Relaxed point defects in LiNbO2 (P63/mmc)

Each is one defect in a periodic cell, named by the atoms that it adds and removes. Nearby atoms may have rearranged, and its site needn't be the most stable one. Unless it was free, the lattice is the bulk crystal's, which may come from another functional.

One interstitial Fe atom (FeLi24Nb24O48, charge -1, atomic moments summing to 0.9 μB), loosely relaxed in HSE06:
97
Lattice="8.7097 5.0285 0 0 10.0571 0 0 0 10.4361" pbc="T T T"
Li 1.521 2.629 0.035
Li 0.03 5.052 0.041
Li 5.765 5.123 0.048
Li 4.389 7.556 0.041
Li 3.037 10.059 0.034
Li 7.323 12.488 0.047
Li 4.385 2.531 0.075
Li 2.93 5.02 0.056
Li 5.812 10.085 0.056
O 7.149 6.255 1.071
O 0.278 8.094 1.073
O 1.557 0.901 1.202
Fe 7.999 4.622 1.227
O 2.888 3.35 1.309
O 1.473 5.811 1.308
O 4.334 5.843 1.322
O 2.949 8.351 1.277
O 5.768 8.428 1.311
O 8.706 8.439 1.278
O 4.345 10.883 1.308
O 7.226 10.89 1.321
O 5.704 3.293 1.438
Nb 8.669 6.717 2.54
Nb 1.439 9.177 2.542
Nb 2.868 1.656 2.624
Nb 1.423 4.183 2.641
Nb 2.895 6.689 2.64
Nb 5.794 6.709 2.621
Nb 4.332 9.197 2.64
Nb 7.239 9.223 2.64
Nb 8.708 11.72 2.622
Nb 4.285 4.164 2.694
Nb 5.75 11.684 2.692
Nb 7.072 4.084 2.975
O 1.408 0.813 3.899
O 2.817 3.324 3.982
O 1.44 5.856 3.971
O 4.319 5.871 3.993
O 7.25 5.943 4.005
O 0.06 8.337 4.009
O 2.905 8.357 3.967
O 5.791 8.376 3.968
O 8.689 8.397 3.968
O 4.288 10.834 3.982
O 7.243 10.863 3.993
O 5.555 13.263 4.128
Li 1.402 2.516 5.166
Li 2.872 5.039 5.22
Li 4.347 7.536 5.198
Li 7.265 7.534 5.185
Li 1.447 7.554 5.187
Li 2.88 10.012 5.166
Li 5.799 10.026 5.221
Li 0.041 10.079 5.185
Li 8.702 10.053 5.199
Li 4.264 2.461 5.251
Li 5.714 5.066 5.279
Li 7.246 12.474 5.279
O 0.016 1.694 6.479
O 1.475 4.208 6.503
O 4.368 4.207 6.534
O 7.267 4.195 6.508
O 0.009 6.711 6.511
O 2.923 6.707 6.507
O 5.817 6.708 6.51
O 1.476 9.223 6.48
O 4.382 9.228 6.502
O 7.271 9.233 6.507
O 5.828 11.735 6.533
O 2.939 11.753 6.491
Nb 1.487 0.859 7.768
Nb 0.022 3.37 7.809
Nb 2.924 3.366 7.833
Nb 5.827 3.363 7.848
Nb 1.466 5.875 7.824
Nb 4.37 5.878 7.838
Nb 7.277 5.876 7.824
Nb 0.016 8.394 7.825
Nb 2.93 8.392 7.809
Nb 5.821 8.39 7.824
Nb 4.378 10.906 7.833
Nb 7.274 10.903 7.838
O 0.052 1.715 9.1
O 0.022 6.698 9.134
O 5.813 6.726 9.134
O 1.512 9.244 9.101
O 2.914 11.738 9.137
O 1.468 4.201 9.151
O 4.373 4.203 9.176
O 7.284 4.205 9.155
O 2.923 6.718 9.151
O 4.373 9.226 9.151
O 7.28 9.228 9.151
O 5.827 11.74 9.176
Li 0.595 0.343 10.156
Li 1.582 7.467 10.403
Li 7.258 7.695 10.401

One interstitial Fe atom (FeLi24Nb24O48, charge -2), loosely relaxed in HSE06:
97
Lattice="8.7097 5.0285 0 0 10.0571 0 0 0 10.4361" pbc="T T T"
Li 5.762 5.104 0.047
Li 7.303 12.494 0.05
Li 4.376 2.526 0.09
Li 1.507 2.634 0.066
Li 2.928 5.028 0.07
Li 0.029 5.055 0.059
Li 4.391 7.552 0.057
Li 3.033 10.045 0.065
Li 5.815 10.078 0.069
O 7.114 6.2 1.016
O 0.214 8.09 1.027
O 1.585 0.918 1.224
Fe 7.922 4.579 1.24
O 0.016 3.389 1.27
O 2.897 3.36 1.307
O 1.481 5.822 1.291
O 4.325 5.852 1.314
O 2.941 8.381 1.268
O 5.78 8.425 1.296
O 4.356 10.882 1.308
O 7.226 10.877 1.311
O 5.688 13.339 1.434
Nb 0.007 1.624 2.578
Nb 2.893 1.673 2.647
Nb 1.427 4.19 2.638
Nb 0.002 6.701 2.608
Nb 2.886 6.711 2.632
Nb 5.814 6.701 2.607
Nb 4.34 9.196 2.638
Nb 7.254 9.206 2.632
Nb 1.41 9.254 2.578
Nb 4.288 4.179 2.693
Nb 5.758 11.679 2.692
Nb 7.079 4.094 2.964
O 1.477 0.853 3.992
O 2.832 3.351 3.995
O 1.444 5.868 3.971
O 4.318 5.883 3.987
O 7.258 5.922 4.027
O 0.042 8.353 4.025
O 2.911 8.367 3.97
O 5.805 8.371 3.967
O 8.699 8.394 3.969
O 4.316 10.83 3.995
O 7.249 10.856 3.99
O 5.554 13.262 4.128
Li 1.405 2.515 5.154
Li 2.872 5.043 5.202
Li 4.345 7.541 5.175
Li 7.27 7.533 5.167
Li 1.45 7.56 5.166
Li 2.88 10.015 5.154
Li 5.802 10.023 5.203
Li 8.706 10.048 5.177
Li 0.041 10.08 5.183
Li 4.264 12.517 5.243
Li 5.722 5.071 5.254
Li 7.254 12.479 5.253
O 0.017 1.694 6.484
O 2.939 1.696 6.499
O 1.472 4.205 6.503
O 4.36 4.206 6.527
O 0.009 6.707 6.504
O 2.92 6.71 6.504
O 5.814 6.71 6.504
O 1.475 9.223 6.485
O 4.378 9.228 6.502
O 7.272 9.231 6.505
O 5.824 11.728 6.528
O 7.266 14.25 6.496
Nb 1.484 0.859 7.778
Nb 0.021 3.364 7.812
Nb 2.921 3.363 7.835
Nb 5.822 3.362 7.834
Nb 1.464 5.879 7.822
Nb 4.364 5.878 7.832
Nb 7.277 5.873 7.817
Nb 0.013 8.39 7.818
Nb 2.925 8.392 7.812
Nb 5.819 8.389 7.822
Nb 4.37 10.904 7.835
Nb 7.277 10.9 7.833
O 0.051 1.703 9.104
O 0.017 6.693 9.123
O 5.806 6.723 9.12
O 1.5 9.249 9.104
O 7.279 9.224 9.15
O 2.915 11.739 9.144
O 7.271 14.253 9.12
O 1.467 4.201 9.152
O 4.372 4.202 9.17
O 2.919 6.72 9.151
O 4.372 9.225 9.153
O 5.827 11.739 9.169
Li 0.58 0.334 10.223
Li 1.579 7.493 10.43
Li 7.276 7.68 10.427
